Relaxed structures from a DFT study of a free-standing (01-12) film of 14 cation layers cut from α (corundum, R-3c) Ga2O3; indexed on a 5.0 × 5.0 × 13.4 Å cell, bare

They can include metastable forms, forms that only their symmetry keeps from distorting, and reference structures, such as a clean host or a free molecule. Many lattices were held, and may come from another functional. Learned potentials proposed many of the starting structures, and made any amorphous part.

A film (28 Ga and 42 O atoms), relaxed in r2SCAN+rVV10:
70
Lattice="4.9907 0 0 0 5.3259 0 0 0 38" pbc="T T F"
O 4.25 0.608 7.023
O 3.243 3.271 7.024
Ga 4.833 2.385 7.437
Ga 2.66 5.048 7.437
O 1.531 1.197 8.001
O 0.973 3.86 8.001
Ga 0.039 0.029 8.816
Ga 2.465 2.691 8.816
O 4.219 1.947 9.256
O 3.278 4.61 9.256
O 0.77 0.178 10.603
O 1.74 2.84 10.604
Ga 0.011 2.078 10.984
Ga 2.5 4.741 10.984
O 3.489 0.881 11.755
O 4.014 3.544 11.755
Ga 2.511 2.356 12.499
Ga 0.004 5.018 12.498
O 0.774 1.587 12.832
O 1.741 4.25 12.832
O 3.262 2.51 14.27
O 4.245 5.173 14.27
Ga 0.011 1.745 14.602
Ga 2.506 4.407 14.602
O 1.525 0.554 15.366
O 0.993 3.217 15.366
Ga 2.508 2.024 16.134
Ga 0.01 4.687 16.134
O 4.246 1.262 16.471
O 3.262 3.925 16.471
O 1.75 2.18 17.899
O 0.768 4.843 17.899
Ga 0.012 1.416 18.237
Ga 2.507 4.079 18.237
O 3.489 0.225 19.001
O 4.02 2.888 19.001
Ga 2.507 1.697 19.765
Ga 0.012 4.36 19.765
O 0.768 0.933 20.103
O 1.75 3.596 20.103
O 3.262 1.85 21.531
O 4.246 4.513 21.531
Ga 0.01 1.088 21.868
Ga 2.508 3.751 21.868
O 0.992 2.558 22.635
O 1.525 5.221 22.635
Ga 2.506 1.367 23.399
Ga 0.011 4.03 23.399
O 4.245 0.601 23.731
O 3.262 3.264 23.731
O 1.741 1.525 25.168
O 0.774 4.187 25.169
Ga 0.004 0.756 25.502
Ga 2.511 3.419 25.502
O 4.014 2.231 26.245
O 3.489 4.894 26.245
Ga 2.5 1.033 27.016
Ga 0.012 3.696 27.016
O 0.77 0.27 27.397
O 1.741 2.933 27.397
O 3.278 1.162 28.744
O 4.22 3.825 28.744
Ga 0.041 0.418 29.184
Ga 2.466 3.081 29.184
O 0.974 1.912 29.999
O 1.532 4.575 29.999
Ga 2.662 0.724 30.563
Ga 4.835 3.386 30.563
O 3.245 2.501 30.976
O 4.252 5.163 30.977
